Relaxed structures from a DFT study of ZnF2 adsorbed on W(110)

They can include metastable forms and reference structures, such as a clean host or a free molecule. Learned potentials proposed many of the starting structures, and made any amorphous part.

A slab (F2W64Zn), relaxed in rev-vdW-DF2 with the first 32 atoms held:
67
Lattice="10.9878 0 0 -3.6626 10.3594 0 0 0 22.5" pbc="T T F"
W 0 0 6
W 2.747 0 6
W 5.494 0 6
W 8.241 0 6
W -0.916 2.59 6
W 1.831 2.59 6
W 4.578 2.59 6
W 7.325 2.59 6
W -1.831 5.18 6
W 0.916 5.18 6
W 3.663 5.18 6
W 6.41 5.18 6
W -2.747 7.769 6
W 0 7.769 6
W 2.747 7.769 6
W 5.494 7.769 6
W 0.916 1.295 8.243
W 3.663 1.295 8.243
W 6.41 1.295 8.243
W 9.156 1.295 8.243
W 0 3.885 8.243
W 2.747 3.885 8.243
W 5.494 3.885 8.243
W 8.241 3.885 8.243
W -0.916 6.475 8.243
W 1.831 6.475 8.243
W 4.578 6.475 8.243
W 7.325 6.475 8.243
W -1.831 9.064 8.243
W 0.916 9.064 8.243
W 3.663 9.064 8.243
W 6.41 9.064 8.243
W 2.737 0.007 10.507
W 5.476 0.014 10.5
W 8.239 0.001 10.48
W -0.91 2.586 10.484
W 1.855 2.587 10.483
W 4.583 2.595 10.483
W 7.331 2.589 10.488
W -1.829 5.175 10.489
W 0.915 5.182 10.48
W 3.663 5.186 10.487
W 6.411 5.178 10.491
W -0.019 7.782 10.5
W 2.743 7.773 10.482
W 5.489 7.767 10.487
W 8.238 7.764 10.483
W -3.652 10.338 10.483
W 0.895 1.309 12.647
W 6.442 1.312 12.642
W 2.759 3.895 12.632
W 5.509 3.901 12.644
W -0.92 6.439 12.642
W 1.829 6.474 12.65
W 7.315 6.455 12.645
W 0.941 9.047 12.622
W 6.404 9.05 12.632
W 3.663 9.068 12.65
W 9.159 1.292 12.653
W 0.004 3.884 12.653
W 8.245 3.882 12.661
W 4.568 6.482 12.657
W 3.692 1.324 12.801
W -1.848 9.028 12.801
F 3.895 1.096 14.793
F -1.565 8.912 14.792
Zn 1.678 0.759 15.022

A slab (F2W64Zn), relaxed in rev-vdW-DF2 with the first 32 atoms held:
67
Lattice="10.9878 0 0 -3.6626 10.3594 0 0 0 22.5" pbc="T T F"
W 0 0 6
W 2.747 0 6
W 5.494 0 6
W 8.241 0 6
W -0.916 2.59 6
W 1.831 2.59 6
W 4.578 2.59 6
W 7.325 2.59 6
W -1.831 5.18 6
W 0.916 5.18 6
W 3.663 5.18 6
W 6.41 5.18 6
W -2.747 7.769 6
W 0 7.769 6
W 2.747 7.769 6
W 5.494 7.769 6
W 0.916 1.295 8.243
W 3.663 1.295 8.243
W 6.41 1.295 8.243
W 9.156 1.295 8.243
W 0 3.885 8.243
W 2.747 3.885 8.243
W 5.494 3.885 8.243
W 8.241 3.885 8.243
W -0.916 6.475 8.243
W 1.831 6.475 8.243
W 4.578 6.475 8.243
W 7.325 6.475 8.243
W -1.831 9.064 8.243
W 0.916 9.064 8.243
W 3.663 9.064 8.243
W 6.41 9.064 8.243
W 2.741 -0.001 10.487
W 8.221 0.014 10.493
W 10.979 0.003 10.49
W -0.914 2.594 10.48
W 1.833 2.589 10.481
W 4.597 2.58 10.504
W 7.296 2.6 10.51
W -1.822 5.194 10.464
W 0.924 5.18 10.484
W 3.689 5.16 10.498
W 6.42 5.18 10.486
W -2.75 7.776 10.489
W 0 7.769 10.49
W 2.748 7.762 10.482
W 5.494 7.772 10.482
W 1.826 10.35 10.478
W 3.63 1.26 12.629
W 0.015 3.881 12.642
W 2.729 3.866 12.641
W 8.257 3.934 12.646
W -0.916 6.471 12.645
W 4.588 6.484 12.631
W 7.331 6.497 12.647
W 0.902 9.036 12.638
W 3.654 9.049 12.63
W 0.911 1.294 12.656
W 9.188 1.313 12.655
W 1.838 6.466 12.651
W -1.84 9.061 12.66
W 6.404 9.078 12.662
W 6.37 1.248 12.776
W 5.489 3.907 12.871
F 6.388 1.228 14.808
F 5.393 3.878 14.784
Zn 8.042 2.579 14.887
